Relaxed crystal structures

Zr2MoO7 (P4/mbm), relaxed in r2SCAN+rVV10:
{"group": "P4/mbm", "cell": {"a": 8.08, "c": 3.695}, "sites": [["Zr", "4g", 0.1363, 0.6363, 0], ["Mo", "2b", 0, 0, 0.5], ["O", "2a", 0, 0, 0], ["O", "4g", 0.3887, 0.8887, 0], ["O", "8j", 0.0741, 0.7787, 0.5]]}

Zr2MoO7 (P21/c), relaxed in r2SCAN+rVV10:
{"group": "P2_1/c", "cell": {"a": 17.698, "b": 5.067, "c": 5.355, "beta": 97.76}, "sites": [["Zr", "4e", 0.0802, 0.0381, 0.202], ["Zr", "4e", 0.213, 0.9638, 0.7775], ["Mo", "4e", 0.3723, 0.0162, 0.2289], ["O", "4e", 0.0174, 0.3089, 0.3625], ["O", "4e", 0.1311, 0.7488, 0.4561], ["O", "4e", 0.1608, 0.2403, 0.5127], ["O", "4e", 0.2668, 0.6625, 0.634], ["O", "4e", 0.3186, 0.302, 0.3634], ["O", "4e", 0.3941, 0.8012, 0.4867], ["O", "4e", 0.4547, 0.1552, 0.1759]]}

Zr2MoO7 (C2/c), relaxed in r2SCAN+rVV10:
{"group": "C2/c", "cell": {"a": 13.8, "b": 7.403, "c": 6.297, "beta": 116.03}, "sites": [["Zr", "8f", 0.2362, 0.1201, 0.7119], ["Mo", "4e", 0, 0.3068, 0.25], ["O", "4c", 0.25, 0.25, 0], ["O", "8f", 0.0665, 0.1737, 0.5069], ["O", "8f", 0.0968, 0.4402, 0.2074], ["O", "8f", 0.2195, 0.1121, 0.3587]]}

Zr2MoO7 (P-1), relaxed in r2SCAN+rVV10:
{"group": "P-1", "cell": {"a": 5.144, "b": 5.202, "c": 18.892, "alpha": 88.01, "beta": 93.87, "gamma": 90.22}, "sites": [["Zr", "2i", 0.255, 0.0364, 0.0587], ["Zr", "2i", 0.6976, 0.5286, 0.0809], ["Zr", "2i", 0.2096, 0.4464, 0.1995], ["Zr", "2i", 0.6335, 0.9234, 0.22], ["Mo", "2i", 0.1653, 0.0524, 0.3311], ["Mo", "2i", 0.6662, 0.688, 0.4092], ["O", "2i", 0.9169, 0.8245, 0.0428], ["O", "2i", 0.0348, 0.3191, 0.0973], ["O", "2i", 0.8649, 0.6456, 0.1836], ["O", "2i", 0.9759, 0.1437, 0.2378], ["O", "2i", 0.8505, 0.8169, 0.3295], ["O", "2i", 1.0558, 0.305, 0.3732], ["O", "2i", 0.5484, 0.2559, 0.0069], ["O", "2i", 0.4026, 0.7366, 0.1314], ["O", "2i", 0.4981, 0.2212, 0.1469], ["O", "2i", 0.3493, 0.7213, 0.2682], ["O", "2i", 0.4331, 0.2072, 0.2841], ["O", "2i", 0.3517, 0.8733, 0.4052], ["O", "2i", 0.5925, 0.3735, 0.4212], ["O", "2i", 0.8488, 0.7697, 0.4817]]}

Zr2MoO7 (P21/c), relaxed in r2SCAN+rVV10:
{"group": "P2_1/c", "cell": {"a": 35.834, "b": 5.15, "c": 5.295, "beta": 97.76}, "sites": [["Zr", "4e", 0.0397, 0.0404, 0.2012], ["Zr", "4e", 0.1042, 0.9599, 0.7709], ["Zr", "4e", 0.1835, 0.0389, 0.1747], ["Zr", "4e", 0.2483, 0.9634, 0.7506], ["Mo", "4e", 0.3262, 0.0169, 0.2072], ["Mo", "4e", 0.44, -0.0161, 0.2027], ["O", "4e", 0.0102, 0.3363, 0.3391], ["O", "4e", 0.0646, 0.7569, 0.4673], ["O", "4e", 0.0792, 0.2431, 0.5047], ["O", "4e", 0.1336, 0.6642, 0.6326], ["O", "4e", 0.1541, 0.3354, 0.3125], ["O", "4e", 0.2081, 0.7526, 0.4345], ["O", "4e", 0.2231, 0.2391, 0.4826], ["O", "4e", 0.2742, 0.6553, 0.6152], ["O", "4e", 0.3008, 0.3107, 0.3327], ["O", "4e", 0.3362, 0.8127, 0.4725], ["O", "4e", 0.3681, 0.1305, 0.1429], ["O", "4e", 0.4366, 0.243, 0.4333], ["O", "4e", 0.4204, 0.7305, 0.3941], ["O", "4e", 0.4856, 0.9121, 0.2365]]}

Zr2MoO7 (P-1), relaxed in r2SCAN+rVV10:
{"group": "P-1", "cell": {"a": 35.301, "b": 5.172, "c": 5.316, "alpha": 89.38, "beta": 89.82, "gamma": 91.78}, "sites": [["Zr", "2i", 0.0398, 0.0507, 0.1648], ["Zr", "2i", 0.04, 0.4688, 0.6644], ["Zr", "2i", 0.1046, 0.9817, 0.6734], ["Zr", "2i", 0.1044, 0.563, 0.1739], ["Zr", "2i", 0.184, 0.0814, 0.0043], ["Zr", "2i", 0.1843, 0.5023, 0.504], ["Zr", "2i", 0.2493, 0.017, 0.5195], ["Zr", "2i", 0.249, 0.5923, 0.02], ["Mo", "2i", 0.3273, 0.0931, 0.9023], ["Mo", "2i", 0.3278, 0.5581, 0.4035], ["Mo", "2i", 0.4566, 0.595, 0.8532], ["Mo", "2i", 0.458, 0.0826, 0.346], ["O", "2i", 0.0101, 0.3362, 0.3321], ["O", "2i", 0.0101, 0.1683, 0.8319], ["O", "2i", 0.0649, 0.7713, 0.4061], ["O", "2i", 0.0647, 0.7574, 0.9063], ["O", "2i", 0.0795, 0.2608, 0.432], ["O", "2i", 0.0796, 0.2747, 0.9317], ["O", "2i", 0.1342, 0.6962, 0.5059], ["O", "2i", 0.1342, 0.8635, 0.006], ["O", "2i", 0.1545, 0.3675, 0.1717], ["O", "2i", 0.1545, 0.2013, 0.6713], ["O", "2i", 0.2086, 0.7984, 0.2391], ["O", "2i", 0.2087, 0.7941, 0.7398], ["O", "2i", 0.2239, 0.2882, 0.2762], ["O", "2i", 0.2241, 0.3111, 0.776], ["O", "2i", 0.2749, 0.7166, 0.3587], ["O", "2i", 0.2753, 0.9034, 0.8578], ["O", "2i", 0.3021, 0.3757, 0.0558], ["O", "2i", 0.3021, 0.2582, 0.5566], ["O", "2i", 0.3371, 0.8822, 0.1535], ["O", "2i", 0.3376, 0.7667, 0.6533], ["O", "2i", 0.3697, 0.2139, 0.8074], ["O", "2i", 0.3699, 0.4506, 0.3095], ["O", "2i", 0.475, 0.8468, 0.6107], ["O", "2i", 0.4697, 0.3874, 0.145], ["O", "2i", 0.4586, 0.3336, 0.6395], ["O", "2i", 0.4719, 0.8723, 0.1035], ["O", "2i", 0.4106, 0.6532, 0.8724], ["O", "2i", 0.4112, 0.0295, 0.3459]]}

Zr2MoO7 (P21), relaxed in r2SCAN+rVV10:
{"group": "P2_1", "cell": {"a": 3.796, "b": 7.99, "c": 8.946, "beta": 101.94}, "sites": [["Zr", "2a", 0.0424, 0, 0.0452], ["Zr", "2a", 0.109, 0.7245, 0.3049], ["Mo", "2a", 0.4119, 0.8654, 0.7364], ["O", "2a", 0.0511, 0.7304, 0.0701], ["O", "2a", 0.0596, 0.9631, 0.266], ["O", "2a", 0.0874, 0.426, 0.2447], ["O", "2a", 0.2721, 0.8014, 0.5454], ["O", "2a", 0.3745, 0.1281, 0.6693], ["O", "2a", 0.4938, 0.9626, 0.9529], ["O", "2a", 0.4983, 0.1724, 0.1791]]}

Zr2MoO7 (P21/c), relaxed in r2SCAN+rVV10:
{"group": "P2_1/c", "cell": {"a": 8.411, "b": 5.365, "c": 10.982, "beta": 104.49}, "sites": [["Zr", "4e", 0.0858, 0.037, 0.374], ["Zr", "4e", 0.1953, 0.5324, 0.585], ["Mo", "4e", 0.3161, 0.0377, 0.8285], ["O", "4e", 0.0112, 0.106, 0.8003], ["O", "4e", 0.0084, 0.2472, 0.5249], ["O", "4e", 0.2278, 0.604, 0.1749], ["O", "4e", 0.2589, 0.1379, 0.2584], ["O", "4e", 0.2713, 0.7304, 0.4236], ["O", "4e", 0.2839, 0.2272, 0.9736], ["O", "4e", 0.4742, 0.5428, 0.6506]]}
